Relaxed surfaces of CsZr2N3 (I4/mmm)

Miller indices refer to the conventional cell with roughly a = 4.2 Å, c = 11.2 Å. A slab's termination, or an adsorbate's site, needn't be the most stable one. Unless it was free, the lattice is the bulk crystal's, which may come from another functional.

A (103) slab (10 Cs, 30 N and 20 Zr atoms), relaxed in r2SCAN:
60
Lattice="8.5013 0 0 -2.1253 8.4139 0 0 0 30.2477" pbc="T T F"
Cs 6.363 6.943 7.342
Zr 2.158 1.33 8.665
Zr 6.344 1.347 8.677
N 0.003 1.947 8.656
N 4.248 2.057 8.717
N -0.018 7.812 9.217
N 4.268 7.829 9.229
Cs 2.14 5.292 9.836
Cs 6.377 5.121 10.514
N 2.126 1.772 10.636
N 6.376 1.797 10.648
Zr 0.013 2.138 10.866
Zr 4.237 2.157 10.888
Zr -0.002 8.142 11.217
Zr 4.253 8.161 11.226
N 0.003 0.162 11.778
N 4.248 0.154 11.772
N 0.001 3.764 12.126
N 4.249 3.791 12.127
N -0.004 6.941 13.082
N 4.255 6.955 13.088
Zr 2.124 7.408 13.639
Zr 6.377 7.406 13.65
Cs 2.127 2.056 13.756
Cs 6.374 2.051 13.767
Zr 0.015 4.899 13.8
Zr 4.236 4.909 13.8
N 2.125 5.368 14.45
N 6.376 5.357 14.43
N 0 0.361 15.124
N 4.251 0.361 15.124
N 0 3.779 15.818
N 4.251 3.768 15.798
Zr 2.14 4.227 16.447
Zr 6.361 4.237 16.448
Cs 0.002 7.085 16.481
Cs 4.249 7.081 16.492
Zr -0.001 1.731 16.598
Zr 4.251 1.729 16.608
N 2.121 2.181 17.159
N 6.38 2.195 17.166
N 2.127 5.346 18.121
N 6.375 5.373 18.121
N -0.003 0.56 18.47
N 4.254 0.568 18.476
Zr 2.123 0.976 19.022
Zr 6.378 0.994 19.031
Zr 2.138 6.98 19.36
Zr 6.363 6.998 19.382
N 0 7.339 19.6
N 4.25 7.364 19.612
Cs -0.001 4.015 19.734
Cs 4.236 3.844 20.412
N 2.108 1.307 21.019
N 6.394 1.325 21.031
N 2.128 7.08 21.531
N 6.373 7.189 21.592
Zr 0.032 7.789 21.571
Zr 4.218 7.806 21.583
Cs 0.012 2.193 22.906

A (103) slab (5 Cs, 15 N and 10 Zr atoms), relaxed in r2SCAN with the first 11 atoms held:
30
Lattice="4.2506 0 0 -2.1253 8.4139 0 0 0 29.5543" pbc="T T F"
Cs 0 7.165 12.35
Zr 0 1.677 12.492
N 2.125 2.152 13.044
N 2.125 5.554 13.737
N 0 0.542 14.43
Zr 2.125 1.017 14.982
Cs 0 3.943 15.124
Zr 2.125 6.87 15.265
N 0 7.345 15.817
N 2.125 2.333 16.511
N 2.125 5.735 17.204
Cs 2.125 1.781 8.047
N 0 3.651 8.298
N 0 6.959 9.077
Zr 2.125 7.319 9.576
Zr 0 4.901 9.776
N 2.125 5.422 10.424
N 0 0.374 10.952
N 0 3.754 11.769
Zr 2.125 4.196 12.217
Cs 0 0.658 17.794
Zr 0 6.224 17.771
Zr 2.125 3.702 17.955
N 0 4.12 18.561
N 0 7.471 19.404
N 2.125 2.563 19.901
Zr 0 2.922 20.357
Zr 2.125 0.613 20.669
N 0 0.969 21.102
Cs 2.125 6.101 21.348

A (101) slab (8 Cs, 24 N and 16 Zr atoms), relaxed in r2SCAN:
48
Lattice="6.259 0 0 2.8867 7.9961 0 0 0 32.2359" pbc="T T F"
Cs 6.132 0.021 7.822
N 3.101 1.109 9.263
N 4.543 5.161 9.313
Zr 4.376 2.959 9.546
Zr 5.843 6.911 9.605
N 6.184 2.215 10.013
N 7.702 6.335 10.047
Zr 1.713 1.647 10.816
Zr 3.158 5.631 10.85
N 3.145 3.375 11.181
N 4.57 7.396 11.195
Cs 4.824 0.531 12.147
Cs 6.283 4.498 12.111
N 1.662 1.664 13.134
N 3.114 5.65 13.148
Zr 3.04 3.421 13.422
Zr 4.479 7.422 13.419
N 4.817 2.794 14.126
N 6.253 6.767 14.116
Zr 6.586 2.145 14.857
Zr 8.026 6.137 14.859
N 1.686 3.91 15.13
N 3.127 7.91 15.129
Cs 3.374 1.039 16.114
Cs 4.814 5.044 16.121
N 6.502 2.173 17.106
N 7.948 6.168 17.107
Zr 1.602 3.937 17.379
Zr 3.049 7.941 17.377
N 3.37 3.288 18.109
N 4.821 7.311 18.119
Zr 5.148 2.662 18.814
Zr 6.595 6.657 18.817
N 5.074 0.433 19.088
N 6.526 4.418 19.102
Cs 1.905 1.584 20.125
Cs 3.364 5.551 20.089
N 6.505 6.682 21.041
N 5.043 2.708 21.055
Zr 5.03 0.451 21.386
Zr 6.475 4.436 21.42
N 2.004 3.868 22.223
N 3.373 7.744 22.188
Zr 5.232 7.168 22.631
Zr 3.812 3.124 22.69
N 3.645 0.921 22.923
N 5.087 4.973 22.973
Cs 8.314 6.062 24.414

A (100) slab (5 Cs, 15 N and 10 Zr atoms), relaxed in r2SCAN:
30
Lattice="4.2506 0 0 0 10.9801 0 0 0 24.8813" pbc="T T F"
Cs 0 0 7.688
N 2.125 2.808 8.281
Zr 0 3.521 8.334
N 0 5.49 8.28
Zr 0 7.459 8.334
N 2.125 8.172 8.281
N 2.125 0 10.097
Zr 2.125 2.014 10.258
N 0 2.798 10.31
Cs 2.125 5.49 10.345
N 0 8.182 10.31
Zr 2.125 8.966 10.258
Cs 0 0 12.441
N 2.125 2.728 12.441
Zr 0 3.48 12.441
N 0 5.49 12.441
Zr 0 7.5 12.441
N 2.125 8.252 12.441
Cs 2.125 5.49 14.536
Zr 2.125 2.014 14.624
N 0 2.798 14.571
N 0 8.182 14.571
Zr 2.125 8.966 14.624
N 2.125 0 14.784
Zr 0 3.521 16.548
Zr 0 7.459 16.548
N 2.125 2.808 16.6
N 0 5.49 16.601
N 2.125 8.172 16.6
Cs 0 0 17.194
